Relaxed surfaces of CaFe4Sb12 (Im-3)

Miller indices refer to the conventional cell with roughly a = 9.2 Å. A slab's termination, or an adsorbate's site, needn't be the most stable one. Unless it was free, the lattice is the bulk crystal's, which may come from another functional.

A (100) slab (4 Ca, 16 Fe and 48 Sb atoms), relaxed in r2SCAN with the first 34 atoms held:
68
Lattice="9.199 0 0 0 9.199 0 0 0 31.9476" pbc="T T F"
Sb 0 3.094 12.11
Sb 3.129 4.6 12.144
Sb 6.07 4.6 12.144
Sb 0 6.105 12.11
Fe 2.3 2.3 12.939
Fe 6.899 2.3 12.939
Fe 2.3 6.899 12.939
Fe 6.899 6.899 12.939
Sb 1.47 0 13.733
Sb 7.729 0 13.733
Sb 4.6 1.505 13.768
Sb 4.6 7.694 13.768
Sb 1.505 3.129 15.239
Sb 7.694 3.129 15.239
Ca 4.6 4.6 15.239
Sb 1.505 6.07 15.239
Sb 7.694 6.07 15.239
Sb 1.47 0 16.744
Sb 7.729 0 16.744
Sb 4.6 1.505 16.709
Sb 4.6 7.694 16.709
Fe 2.3 2.3 17.538
Fe 6.899 2.3 17.538
Fe 2.3 6.899 17.538
Fe 6.899 6.899 17.538
Sb 3.129 4.6 18.333
Sb 6.07 4.6 18.333
Sb 0 3.094 18.368
Sb 0 6.105 18.368
Ca 0 0 19.838
Sb 3.094 1.47 19.838
Sb 6.105 1.47 19.838
Sb 3.094 7.729 19.838
Sb 6.105 7.729 19.838
Sb 4.6 1.45 7.502
Sb 4.599 7.749 7.502
Sb 1.411 -0.001 7.617
Sb 7.788 0.001 7.617
Fe 2.341 2.227 8.386
Fe 6.859 2.228 8.387
Fe 2.34 6.971 8.387
Fe 6.858 6.972 8.386
Sb 3.166 4.6 9.035
Sb 6.033 4.599 9.035
Sb 0.001 3.115 9.078
Sb -0.001 6.084 9.078
Ca 0 0 10.639
Sb 3.137 1.457 10.717
Sb 6.062 1.457 10.717
Sb 3.137 7.742 10.717
Sb 6.062 7.742 10.717
Sb 3.128 4.599 21.338
Sb 6.071 4.6 21.338
Sb 0 3.116 21.398
Sb 0 6.083 21.398
Fe 2.32 2.282 22.224
Fe 6.879 2.282 22.224
Fe 2.32 6.917 22.224
Fe 6.879 6.917 22.224
Sb 1.408 0 22.819
Sb 7.791 0 22.819
Sb 4.599 1.466 23.03
Sb 4.6 7.733 23.03
Ca 4.6 4.6 24.193
Sb 1.486 3.12 24.544
Sb 7.714 3.121 24.543
Sb 1.485 6.078 24.543
Sb 7.714 6.079 24.544

A (111) slab (4 Ca, 16 Fe and 48 Sb atoms, net moment 1.8 μB), relaxed in r2SCAN with the first 27 atoms held:
68
Lattice="13.0094 0 0 6.5047 11.2665 0 0 0 25.2518" pbc="T T F"
Sb 5.465 0.629 10.556
Sb 9.732 4.418 10.556
Sb 4.317 6.219 10.556
Sb 11.97 1.926 11.473
Ca 6.505 3.755 11.493
Sb 14.049 5.585 11.513
Sb 10.821 7.574 11.513
Sb 14.158 9.374 11.513
Sb 18.366 9.403 11.473
Sb 8.693 11.204 11.473
Sb 8.693 1.292 12.431
Sb 3.277 3.093 12.431
Sb 7.544 6.882 12.431
Fe 0 0 12.821
Fe 6.505 0 12.821
Fe 3.252 5.633 12.821
Fe 9.757 5.633 12.821
Sb 11.97 4.384 13.211
Sb 16.237 8.174 13.211
Sb 10.821 9.975 13.211
Sb 5.357 1.892 14.129
Sb 8.693 3.693 14.129
Sb 5.465 5.682 14.129
Ca 13.009 7.511 14.149
Sb 10.821 0.063 14.169
Sb 1.148 1.864 14.169
Sb 7.544 9.34 14.169
Fe 6.505 3.755 7.932
Sb 14.28 6.333 8.032
Sb 11.354 6.999 8.032
Sb 13.394 9.201 8.032
Sb 3.38 0.077 8.106
Sb 11.253 2.889 8.106
Sb 4.881 8.301 8.106
Ca 0 0 8.846
Sb 7.588 1.633 8.772
Sb 4.125 3.879 8.772
Sb 7.801 5.754 8.772
Fe 12.307 4.984 9.494
Fe 15.549 8.166 9.494
Fe 11.172 9.382 9.494
Sb 13.902 2.935 9.551
Sb 8.6 9.026 9.551
Sb 16.526 10.572 9.551
Fe 3.229 1.856 10.067
Fe 9.787 1.868 10.067
Fe 6.498 7.542 10.067
Fe 13.009 7.511 10.141
Sb 15.303 5.265 15.181
Sb 9.917 6.648 15.181
Sb 13.808 10.621 15.181
Fe 6.505 3.755 15.565
Fe 13.193 3.762 15.643
Fe 9.671 9.227 15.643
Fe 16.165 9.544 15.643
Sb 3.228 0.599 15.888
Sb 10.876 2.496 15.888
Sb 5.41 8.171 15.888
Ca 0 0 16.565
Sb 12.141 5.778 16.892
Sb 14.944 7.625 16.892
Sb 11.943 9.13 16.892
Sb 6.943 1.62 17.033
Sb 4.436 4.444 17.033
Sb 8.135 5.203 17.033
Sb 9.636 0.306 17.44
Sb 1.952 2.769 17.44
Sb 7.927 8.192 17.44
